Relaxed surfaces of TaSi2 (P6222)

Miller indices refer to the conventional cell with roughly a = 4.8 Å, c = 6.6 Å. A slab's termination, or an adsorbate's site, needn't be the most stable one. Unless it was free, the lattice is the bulk crystal's, which may come from another functional.

A (0001) slab (12 Si and 6 Ta atoms), relaxed in r2SCAN:
18
Lattice="4.7787 0 0 -2.3894 4.1385 0 0 0 25.8291" pbc="T T F"
Si 1.25 0.735 7.35
Si 1.14 3.403 7.35
Ta -1.195 2.069 7.53
Ta 2.389 0 9.641
Si -0.001 1.295 9.612
Si 2.39 2.844 9.612
Si 3.642 0.667 11.818
Ta 1.195 2.069 11.817
Si -1.252 3.471 11.818
Si 1.137 0.667 14.011
Ta -1.195 2.069 14.012
Si 1.252 3.471 14.011
Ta 2.389 0 16.188
Si 0.001 1.295 16.217
Si 2.389 2.844 16.217
Ta 1.195 2.069 18.299
Si 3.529 0.735 18.48
Si -1.14 3.403 18.48

A (0001) slab with H added as an adsorbate (1 H, 36 Si and 18 Ta atoms), relaxed in r2SCAN with the first 27 atoms held:
55
Lattice="0 8.277 0 -7.1681 4.1385 0 0 0 25.8291" pbc="T T F"
Si -3.639 3.403 6.1
Si -5.918 4.874 6.1
Si -1.14 4.874 6.1
Si -6.028 7.542 6.1
Si -1.25 7.542 6.1
Si -3.529 9.012 6.1
Ta -1.195 2.069 6.28
Ta -3.584 6.208 6.28
Ta -5.973 10.346 6.28
Si -0.001 1.295 8.362
Si -2.389 2.844 8.362
Ta -4.779 4.138 8.391
Ta 0 4.138 8.391
Si -2.39 5.433 8.362
Si -4.778 6.982 8.362
Si 0.001 6.982 8.362
Ta -2.389 8.277 8.391
Si -4.779 9.572 8.362
Si -1.137 0.667 10.568
Ta -3.584 2.069 10.567
Si -1.252 3.471 10.568
Si -3.526 4.806 10.568
Ta -5.973 6.208 10.567
Ta -1.195 6.208 10.567
Si -3.642 7.61 10.568
Si -5.916 8.944 10.568
Si -6.031 11.748 10.568
Ta -1.196 2.068 12.767
Si -3.537 3.481 12.768
Si -6.022 4.807 12.776
Si -1.246 4.798 12.775
Ta -3.584 6.215 12.762
Si -5.919 7.61 12.782
Si -1.121 7.61 12.756
Si -3.658 8.948 12.772
Ta -5.972 10.347 12.755
Si -2.404 2.842 14.946
Si -2.396 5.444 14.947
Ta -2.375 8.282 14.9
Si -7.166 11.094 14.941
Si -0.003 1.294 14.971
Ta -4.778 4.144 14.976
Si -4.763 6.994 15.003
Ta -7.167 8.279 14.973
Si -4.781 9.572 14.973
Ta -1.199 6.223 17.025
Ta -5.998 6.196 17.07
Ta -3.557 10.327 17.053
Si -1.346 3.344 17.198
Si -6.041 3.512 17.234
Si -3.613 5.142 17.192
Si -1.222 8.931 17.204
Si -3.468 7.692 17.263
Si -6.526 8.653 17.611
H -4.929 11.097 18.243

A (0001) slab with H added as an adsorbate (1 H, 36 Si and 18 Ta atoms), relaxed in r2SCAN with the first 27 atoms held:
55
Lattice="0 8.277 0 -7.1681 4.1385 0 0 0 25.8291" pbc="T T F"
Si -3.639 3.403 6.1
Si -5.918 4.874 6.1
Si -1.14 4.874 6.1
Si -6.028 7.542 6.1
Si -1.25 7.542 6.1
Si -3.529 9.012 6.1
Ta -1.195 2.069 6.28
Ta -3.584 6.208 6.28
Ta -5.973 10.346 6.28
Si -0.001 1.295 8.362
Si -2.389 2.844 8.362
Ta -4.779 4.138 8.391
Ta 0 4.138 8.391
Si -2.39 5.433 8.362
Si -4.778 6.982 8.362
Si 0.001 6.982 8.362
Ta -2.389 8.277 8.391
Si -4.779 9.572 8.362
Si -1.137 0.667 10.568
Ta -3.584 2.069 10.567
Si -1.252 3.471 10.568
Si -3.526 4.806 10.568
Ta -5.973 6.208 10.567
Ta -1.195 6.208 10.567
Si -3.642 7.61 10.568
Si -5.916 8.944 10.568
Si -6.031 11.748 10.568
Ta -3.577 6.207 12.749
Ta -1.199 2.072 12.769
Si -3.55 3.476 12.789
Si -6.008 4.803 12.789
Si -1.255 4.803 12.761
Si -5.908 7.608 12.763
Si -1.133 7.615 12.758
Si -3.642 8.946 12.768
Ta -5.972 10.345 12.76
Ta -0.004 4.109 14.931
Si -2.375 5.431 14.93
Ta -2.392 8.275 14.945
Si -7.15 11.127 14.947
Si -0.005 1.289 14.956
Si -2.399 2.848 14.977
Si -4.758 6.987 14.954
Si -4.791 9.561 14.964
Ta -4.766 4.16 15.053
Ta -1.166 6.183 17.006
Ta -6.028 6.286 17.002
Ta -3.551 10.255 17.047
Si -1.159 0.78 17.192
Si -1.26 3.428 17.197
Si -3.527 7.598 17.247
Si -6.02 8.9 17.234
Si -5.965 11.369 17.175
Si -3.579 5.147 17.39
H -3.858 4.7 18.803

A (0001) slab with H added as an adsorbate (1 H, 36 Si and 18 Ta atoms), relaxed in r2SCAN with the first 27 atoms held:
55
Lattice="0 8.277 0 -7.1681 4.1385 0 0 0 25.8291" pbc="T T F"
Si -3.639 3.403 6.1
Si -5.918 4.874 6.1
Si -1.14 4.874 6.1
Si -6.028 7.542 6.1
Si -1.25 7.542 6.1
Si -3.529 9.012 6.1
Ta -1.195 2.069 6.28
Ta -3.584 6.208 6.28
Ta -5.973 10.346 6.28
Si -0.001 1.295 8.362
Si -2.389 2.844 8.362
Ta -4.779 4.138 8.391
Ta 0 4.138 8.391
Si -2.39 5.433 8.362
Si -4.778 6.982 8.362
Si 0.001 6.982 8.362
Ta -2.389 8.277 8.391
Si -4.779 9.572 8.362
Si -1.137 0.667 10.568
Ta -3.584 2.069 10.567
Si -1.252 3.471 10.568
Si -3.526 4.806 10.568
Ta -5.973 6.208 10.567
Ta -1.195 6.208 10.567
Si -3.642 7.61 10.568
Si -5.916 8.944 10.568
Si -6.031 11.748 10.568
Ta -1.196 2.067 12.772
Si -3.524 3.474 12.761
Si -6.035 4.805 12.764
Si -1.254 4.803 12.761
Ta -3.582 6.21 12.772
Si -5.91 7.611 12.765
Si -1.129 7.614 12.758
Si -3.649 8.941 12.759
Ta -5.973 10.346 12.762
Ta -4.781 4.149 14.931
Ta -7.164 8.267 14.93
Ta -2.389 8.277 14.916
Si -2.389 2.842 14.967
Si -2.389 5.436 14.967
Si -7.143 5.464 15.012
Si -4.802 6.952 15.013
Si 0 6.99 14.959
Si -4.778 9.564 14.96
Ta -3.596 2.077 17.046
Ta -1.182 6.203 17.045
Si -1.225 3.501 17.216
Si -3.555 4.782 17.216
Si -3.504 7.591 17.213
Si -1.272 8.966 17.211
Si -6.026 9.065 17.202
Si -5.922 11.624 17.2
Ta -5.974 6.209 17.262
H -5.976 6.207 19.057

A (0001) slab (36 Si and 18 Ta atoms), relaxed in r2SCAN with the first 27 atoms held:
54
Lattice="0 8.277 0 -7.1681 4.1385 0 0 0 25.8291" pbc="T T F"
Si -3.639 3.403 6.1
Si -5.918 4.874 6.1
Si -1.14 4.874 6.1
Si -6.028 7.542 6.1
Si -1.25 7.542 6.1
Si -3.529 9.012 6.1
Ta -1.195 2.069 6.28
Ta -3.584 6.208 6.28
Ta -5.973 10.346 6.28
Si -0.001 1.295 8.362
Si -2.389 2.844 8.362
Ta -4.779 4.138 8.391
Ta 0 4.138 8.391
Si -2.39 5.433 8.362
Si -4.778 6.982 8.362
Si 0.001 6.982 8.362
Ta -2.389 8.277 8.391
Si -4.779 9.572 8.362
Si -1.137 0.667 10.568
Ta -3.584 2.069 10.567
Si -1.252 3.471 10.568
Si -3.526 4.806 10.568
Ta -5.973 6.208 10.567
Ta -1.195 6.208 10.567
Si -3.642 7.61 10.568
Si -5.916 8.944 10.568
Si -6.031 11.748 10.568
Ta -1.195 2.069 12.768
Si -3.533 3.474 12.764
Si -6.027 4.802 12.765
Si -1.25 4.802 12.762
Ta -3.586 6.211 12.758
Si -5.909 7.608 12.779
Si -1.139 7.613 12.764
Si -3.649 8.946 12.781
Ta -5.973 10.343 12.76
Ta -4.78 4.139 14.945
Ta -0.005 4.133 14.948
Si -2.4 5.437 14.939
Ta -2.386 8.286 14.949
Si -7.155 11.12 14.947
Si -2.404 2.843 14.952
Si -7.156 5.435 14.952
Si -4.773 6.983 14.994
Si -4.785 9.573 14.997
Ta -1.198 6.207 17.015
Ta -3.538 2.071 17.069
Ta -6.025 6.213 17.07
Si -1.05 0.631 17.201
Si -1.331 3.49 17.196
Si -3.646 5.159 17.17
Si -5.917 11.455 17.189
Si -3.241 7.78 17.438
Si -6.318 8.79 17.433
